Relaxed structures: P-3m1 MgBr2(0001) on C2/m Gd3BiO3(001)

4 cells of MgBr2(0001) on 2 of Gd3BiO3(001), with [11-20] along [010]; the film is strained by +2.9% and −0.4% in the plane and −0.3% along its normal. The learned potential PET-MAD placed the film on the substrate, for up to three pairs of terminations. DFT then relaxed up to 6 Å on each side of the interface, with the rest of the substrate held and the rest of the film rigid, and the same atoms of each slab alone.

The interface (12 Bi, 24 Br, 36 Gd, 12 Mg and 36 O atoms), relaxed in r2SCAN+rVV10:
120
Lattice="3.9347 0 0 0 13.1956 0 0 0 60.48" pbc="T T F"
Gd 0.001 1.031 6.623
O 1.968 1.95 6.601
Gd 1.968 7.629 6.623
O 0.001 8.548 6.601
Bi 0.001 5.165 7.361
Bi 1.968 11.762 7.361
Gd 1.968 2.949 8.573
Gd 0 9.547 8.573
O 0.001 1.729 8.788
O 1.968 8.327 8.788
Gd 1.964 6.307 9.843
Gd 3.931 12.905 9.843
O 1.967 4.032 10.612
O 3.934 10.63 10.612
O 3.934 6.43 10.946
O 1.967 13.028 10.946
Gd 0 4.159 11.774
Gd 1.967 10.757 11.774
O 0 2.176 12.787
O 1.967 8.774 12.787
Gd 1.967 1.044 12.884
Gd 0 7.641 12.884
Bi 1.967 5.292 14.077
Bi 0 11.889 14.077
O 1.967 1.715 15.001
O 0 8.313 15.001
Gd 0 2.79 15.324
Gd 1.967 9.388 15.324
Gd 1.967 0.069 16.565
Gd 0 6.667 16.565
O 0 1.144 16.888
O 1.967 7.742 16.888
Bi 1.967 4.165 17.812
Bi 0 10.763 17.812
Gd 0 1.815 19.005
Gd 1.967 8.413 19.005
O 1.967 0.683 19.102
O 0 7.281 19.102
Gd 0 5.298 20.115
Gd 1.967 11.896 20.115
O 0 3.002 20.997
O 1.967 9.6 20.997
O 1.967 5.502 21.248
O 0 12.1 21.248
Gd 1.967 3.206 22.129
Gd 0 9.804 22.129
O 1.967 1.223 23.142
O 0 7.821 23.142
Gd 0 0.091 23.24
Gd 1.967 6.689 23.24
Bi 0 4.339 24.433
Bi 1.967 10.937 24.433
O 0 0.762 25.357
O 1.967 7.36 25.357
Gd 1.967 1.837 25.68
Gd 0 8.435 25.68
Gd 1.967 5.714 26.921
Gd 0 12.312 26.921
O 1.967 0.191 27.244
O 0 6.789 27.244
Bi 0 3.212 28.168
Bi 1.967 9.81 28.168
Gd 1.967 0.862 29.36
Gd 0 7.46 29.36
O 1.967 6.328 29.458
O 0 12.926 29.458
Gd 1.967 4.345 30.471
Gd 0 10.943 30.471
O 1.966 2.064 31.305
O 3.931 8.659 31.311
O 3.933 4.509 31.64
O 1.965 11.101 31.642
Gd 3.934 2.22 32.418
Gd 1.963 8.82 32.428
O 3.932 0.212 33.498
O 1.955 6.818 33.518
Gd 3.922 5.592 33.733
Gd 1.965 12.184 33.733
Bi 1.962 3.335 34.812
Bi 3.924 9.931 34.824
Gd 0.001 0.971 35.668
O 3.916 6.569 35.736
Gd 1.947 7.56 35.689
O 1.967 13.179 35.728
Br 0.677 1.669 38.681
Br 2.711 4.966 38.657
Br 0.807 8.27 38.679
Br 2.696 11.55 38.674
Mg 0.754 6.036 40.128
Mg 0.717 12.619 40.145
Mg 2.681 2.805 40.177
Mg 2.719 9.402 40.193
Br 2.67 0.574 41.626
Br 2.736 7.166 41.624
Br 0.723 3.857 41.656
Br 0.74 10.452 41.678
Br 0.701 1.621 44.86
Br 2.668 4.92 44.86
Br 0.701 8.219 44.86
Br 2.668 11.518 44.86
Mg 2.669 2.719 46.344
Mg 0.702 6.018 46.344
Mg 2.669 9.316 46.344
Mg 0.702 12.615 46.344
Br 2.67 0.519 47.826
Br 0.702 3.818 47.826
Br 2.67 7.117 47.826
Br 0.702 10.416 47.826
Br 0.703 1.578 51.06
Br 2.671 4.877 51.06
Br 0.703 8.176 51.06
Br 2.671 11.475 51.06
Mg 2.668 2.673 52.541
Mg 0.701 5.972 52.541
Mg 2.668 9.271 52.541
Mg 0.701 12.57 52.541
Br 2.671 0.47 54.032
Br 0.704 3.769 54.032
Br 2.671 7.068 54.032
Br 0.704 10.367 54.032

The strained slab of P-3m1 MgBr2(0001) alone (24 Br and 12 Mg atoms), relaxed in r2SCAN+rVV10:
36
Lattice="3.9347 0 0 0 13.1956 0 0 0 28.8" pbc="T T F"
Br 0.692 1.664 6.717
Br 2.658 4.965 6.718
Br 0.69 8.264 6.717
Br 2.66 11.563 6.718
Mg 2.658 2.763 8.204
Mg 0.689 6.063 8.206
Mg 2.656 9.361 8.205
Mg 0.691 12.66 8.205
Br 2.659 0.556 9.684
Br 0.691 3.854 9.684
Br 2.658 7.154 9.685
Br 0.69 10.453 9.684
Br 0.69 1.628 12.911
Br 2.657 4.927 12.911
Br 0.69 8.226 12.911
Br 2.657 11.525 12.911
Mg 2.658 2.726 14.395
Mg 0.691 6.024 14.395
Mg 2.658 9.323 14.395
Mg 0.691 12.622 14.395
Br 2.659 0.526 15.877
Br 0.691 3.825 15.877
Br 2.659 7.124 15.877
Br 0.691 10.423 15.877
Br 0.692 1.585 19.111
Br 2.659 4.884 19.111
Br 0.692 8.183 19.111
Br 2.659 11.482 19.111
Mg 2.657 2.68 20.592
Mg 0.69 5.979 20.592
Mg 2.657 9.278 20.592
Mg 0.69 12.577 20.592
Br 2.66 0.477 22.083
Br 0.693 3.776 22.083
Br 2.66 7.075 22.083
Br 0.693 10.374 22.083
